Relaxed surfaces of ScInS2 (P63/mmc)

Miller indices refer to the conventional cell with roughly a = 3.8 Å, c = 14.9 Å. A slab's termination, or an adsorbate's site, needn't be the most stable one. Unless it was free, the lattice is the bulk crystal's, which may come from another functional.

A (10-10) slab (8 In, 16 S and 8 Sc atoms), relaxed in r2SCAN:
32
Lattice="3.7376 0 0 0 14.8907 0 0 0 28.9264" pbc="T T F"
In 1.869 3.723 7.272
S 0 1.71 8.652
S 0 5.735 8.652
Sc 1.869 0.337 9.769
Sc 1.869 7.108 9.769
S 0 8.72 10.53
S 0 13.616 10.53
In 0 3.723 10.828
In 1.869 11.168 11.455
S 1.869 1.482 11.915
S 1.869 5.964 11.915
Sc 0 7.491 12.864
Sc 0 14.845 12.864
S 1.869 8.894 13.903
S 1.869 13.442 13.903
In 1.869 3.723 14.006
In 0 11.168 14.92
S 0 1.449 15.024
S 0 5.996 15.024
Sc 1.869 0.046 16.063
Sc 1.869 7.399 16.063
S 0 8.927 17.011
S 0 13.409 17.011
In 0 3.723 17.471
In 1.869 11.168 18.098
S 1.869 1.275 18.396
S 1.869 6.171 18.396
Sc 0 7.783 19.157
Sc 0 14.553 19.157
S 1.869 9.155 20.274
S 1.869 13.181 20.274
In 0 11.168 21.654

A (10-13) slab (8 In, 16 S and 8 Sc atoms), relaxed in r2SCAN with the first 9 atoms held:
32
Lattice="3.7376 0 0 1.8688 17.7772 0 0 0 26.4136" pbc="T T F"
Sc 3.738 2.7 11.851
S 3.738 0.316 12.873
In 1.869 6.408 12.981
S 3.738 12.5 13.089
Sc 1.869 10.705 13.207
S 3.738 8.91 13.324
In 1.869 15.002 13.433
S 1.869 3.316 13.541
Sc 1.869 0.932 14.562
S 3.738 15.339 7.207
S 3.738 4.216 7.624
Sc 1.869 13.811 7.771
In 3.738 1.579 7.914
S 3.738 11.991 7.944
In 3.738 9.36 8.749
Sc 1.869 4.5 9.27
In 3.738 16.534 9.655
S 1.869 2.169 10.11
S 1.869 14.17 10.266
Sc 3.738 12.391 10.468
S 1.869 10.583 10.661
S 3.738 5.215 10.954
S 3.738 16.327 15.589
In 3.738 4.858 15.7
Sc 3.738 8.84 15.777
S 1.869 10.713 15.845
In 3.738 12.843 16.016
S 3.738 1.644 16.303
S 1.869 7.275 16.285
Sc 1.869 17.124 17.231
In 1.869 2.286 18.482
S 3.738 17.443 18.87

A (20-21) slab (14 In, 28 S and 14 Sc atoms), relaxed in r2SCAN with the first 25 atoms held:
56
Lattice="3.7376 0 0 1.8688 29.9568 0 0 0 28.3294" pbc="T T F"
S 3.738 12.907 11.719
S 1.869 5.388 11.987
In 3.738 18.038 12.277
Sc 1.869 29.257 12.411
In 1.869 10.52 12.545
S 3.738 23.17 12.835
S 1.869 15.651 13.103
Sc 3.738 6.702 13.215
S 3.738 27.71 13.328
S 1.869 20.192 13.596
In 1.869 2.885 13.886
Sc 3.738 14.104 14.02
In 1.869 25.323 14.154
S 1.869 8.016 14.444
S 3.738 0.498 14.712
Sc 3.738 21.506 14.824
S 1.869 12.557 14.937
S 3.738 5.038 15.205
In 1.869 17.688 15.495
Sc 3.738 28.908 15.629
In 3.738 10.17 15.763
S 1.869 22.82 16.053
S 3.738 15.302 16.321
Sc 1.869 6.353 16.433
S 1.869 27.36 16.546
In 1.869 3.836 7.227
S 3.738 1.431 8.351
S 3.738 5.558 8.748
In 1.869 18.209 9.034
Sc 1.869 0.054 9.318
S 3.738 15.971 9.883
S 1.869 28.24 9.959
Sc 1.869 6.841 10.057
S 3.738 20.528 10.417
In 3.738 3.349 10.734
In 3.738 26.21 10.818
Sc 1.869 14.553 10.95
S 3.738 8.251 11.039
S 1.869 0.882 11.595
Sc 1.869 21.681 11.689
S 3.738 19.951 16.951
Sc 1.869 13.599 17.143
In 3.738 2.652 17.356
In 3.738 24.945 17.384
S 3.738 7.757 17.618
Sc 1.869 21.392 17.999
S 3.738 12.216 18.053
S 3.738 29.929 18.064
S 1.869 4.693 18.425
Sc 1.869 28.308 18.764
S 3.738 22.661 19.253
In 1.869 9.561 19.391
Sc 3.738 6.192 19.568
S 3.738 26.785 19.715
S 1.869 7.176 20.845
In 1.869 24.6 20.831
